Relaxed structures: Hf2RhAl3

In Hf2RhAl3, one Rh atom in 4 was replaced by Fe, Ni or Au. All runs used one cell of 24 atoms, in which the atoms and the lattice relaxed.

Hf2RhAl3 (R-3m), relaxed in HSE06:
{"group": "R-3m", "cell": {"a": 5.259, "c": 12.536}, "sites": [["Al", "9d", 0, 0.5, 0.5], ["Hf", "6c", 0, 0, 0.3721], ["Rh", "3a", 0, 0, 0]]}

Hf2RhAl3 (R-3m), relaxed in HSE03:
{"group": "R-3m", "cell": {"a": 5.263, "c": 12.537}, "sites": [["Al", "9d", 0, 0.5, 0.5], ["Hf", "6c", 0, 0, 0.3722], ["Rh", "3a", 0, 0, 0]]}

Fe substituting for Rh in Hf2RhAl3 (R-3m), 1 in 4, spin-polarized, relaxed in r2SCAN:
{"group": "R-3m", "cell": {"a": 10.482, "c": 12.566}, "sites": [["Al", "18g", 0, 0.2496, 0.5], ["Al", "18h", 0.0833, 0.1666, 0.1671], ["Fe", "3a", 0, 0, 0], ["Hf", "6c", 0, 0, 0.373], ["Hf", "18h", 0.003, 0.5015, 0.6276], ["Rh", "9e", 0, 0.5, 0]]}

Fe substituting for Rh in Hf2RhAl3 (R-3m), 1 in 4, spin-polarized, relaxed in PBEsol:
{"group": "R-3m", "cell": {"a": 10.425, "c": 12.465}, "sites": [["Al", "18g", 0, 0.2501, 0.5], ["Al", "18h", 0.0828, 0.1656, 0.1649], ["Fe", "3a", 0, 0, 0], ["Hf", "6c", 0, 0, 0.3719], ["Hf", "18h", 0.0039, 0.5019, 0.6281], ["Rh", "9e", 0, 0.5, 0]]}

Fe substituting for Rh in Hf2RhAl3 (R-3m), 1 in 4, spin-polarized, relaxed in HSE06:
{"group": "R-3m", "cell": {"a": 10.519, "c": 12.581}, "sites": [["Al", "18g", 0, 0.249, 0.5], ["Al", "18h", 0.0839, 0.1678, 0.1686], ["Fe", "3a", 0, 0, 0], ["Hf", "6c", 0, 0, 0.3734], ["Hf", "18h", 0.0024, 0.5012, 0.6275], ["Rh", "9e", 0, 0.5, 0]]}

Fe substituting for Rh in Hf2RhAl3 (R-3m), 1 in 4, spin-polarized, relaxed in HSE03:
{"group": "R-3m", "cell": {"a": 10.525, "c": 12.583}, "sites": [["Al", "18g", 0, 0.249, 0.5], ["Al", "18h", 0.0839, 0.1677, 0.1687], ["Fe", "3a", 0, 0, 0], ["Hf", "6c", 0, 0, 0.3734], ["Hf", "18h", 0.0024, 0.5012, 0.6275], ["Rh", "9e", 0, 0.5, 0]]}

Ni substituting for Rh in Hf2RhAl3 (R-3m), 1 in 4, relaxed in r2SCAN:
{"group": "R-3m", "cell": {"a": 10.491, "c": 12.473}, "sites": [["Al", "18g", 0, 0.2501, 0.5], ["Al", "18h", 0.083, 0.166, 0.1641], ["Hf", "6c", 0, 0, 0.372], ["Hf", "18h", 0.0004, 0.5002, 0.3728], ["Ni", "3a", 0, 0, 0], ["Rh", "9e", 0, 0.5, 0]]}

Ni substituting for Rh in Hf2RhAl3 (R-3m), 1 in 4, relaxed in PBEsol:
{"group": "R-3m", "cell": {"a": 10.454, "c": 12.402}, "sites": [["Al", "18g", 0, 0.2501, 0.5], ["Al", "18h", 0.083, 0.166, 0.1639], ["Hf", "6c", 0, 0, 0.3717], ["Hf", "18h", 0.0006, 0.5003, 0.3727], ["Ni", "3a", 0, 0, 0], ["Rh", "9e", 0, 0.5, 0]]}

Ni substituting for Rh in Hf2RhAl3 (R-3m), 1 in 4, relaxed in HSE06:
{"group": "R-3m", "cell": {"a": 10.512, "c": 12.466}, "sites": [["Al", "18g", 0, 0.2499, 0.5], ["Al", "18h", 0.0831, 0.1662, 0.164], ["Hf", "6c", 0, 0, 0.3719], ["Hf", "18h", 0.001, 0.5005, 0.3727], ["Ni", "3a", 0, 0, 0], ["Rh", "9e", 0, 0.5, 0]]}

Ni substituting for Rh in Hf2RhAl3 (R-3m), 1 in 4, relaxed in HSE03:
{"group": "R-3m", "cell": {"a": 10.52, "c": 12.469}, "sites": [["Al", "18g", 0, 0.2499, 0.5], ["Al", "18h", 0.0831, 0.1662, 0.1641], ["Hf", "6c", 0, 0, 0.3719], ["Hf", "18h", 0.001, 0.5005, 0.3727], ["Ni", "3a", 0, 0, 0], ["Rh", "9e", 0, 0.5, 0]]}

Au substituting for Rh in Hf2RhAl3 (R-3m), 1 in 4, relaxed in r2SCAN:
{"group": "R-3m", "cell": {"a": 10.536, "c": 12.585}, "sites": [["Al", "18g", 0, 0.2497, 0.5], ["Al", "18h", 0.0842, 0.1684, 0.171], ["Au", "3a", 0, 0, 0], ["Hf", "6c", 0, 0, 0.3735], ["Hf", "18h", 0.0023, 0.5011, 0.3729], ["Rh", "9e", 0, 0.5, 0]]}

Au substituting for Rh in Hf2RhAl3 (R-3m), 1 in 4, relaxed in PBEsol:
{"group": "R-3m", "cell": {"a": 10.496, "c": 12.522}, "sites": [["Al", "18g", 0, 0.2498, 0.5], ["Al", "18h", 0.0841, 0.1682, 0.1712], ["Au", "3a", 0, 0, 0], ["Hf", "6c", 0, 0, 0.3734], ["Hf", "18h", 0.0023, 0.5011, 0.3727], ["Rh", "9e", 0, 0.5, 0]]}

Au substituting for Rh in Hf2RhAl3 (R-3m), 1 in 4, relaxed in HSE06:
{"group": "R-3m", "cell": {"a": 10.553, "c": 12.589}, "sites": [["Al", "18g", 0, 0.2495, 0.5], ["Al", "18h", 0.0843, 0.1686, 0.1715], ["Au", "3a", 0, 0, 0], ["Hf", "6c", 0, 0, 0.3736], ["Hf", "18h", 0.0022, 0.5011, 0.3727], ["Rh", "9e", 0, 0.5, 0]]}

Au substituting for Rh in Hf2RhAl3 (R-3m), 1 in 4, relaxed in HSE03:
{"group": "R-3m", "cell": {"a": 10.561, "c": 12.591}, "sites": [["Al", "18g", 0, 0.2495, 0.5], ["Al", "18h", 0.0843, 0.1686, 0.1716], ["Au", "3a", 0, 0, 0], ["Hf", "6c", 0, 0, 0.3736], ["Hf", "18h", 0.0022, 0.5011, 0.3728], ["Rh", "9e", 0, 0.5, 0]]}
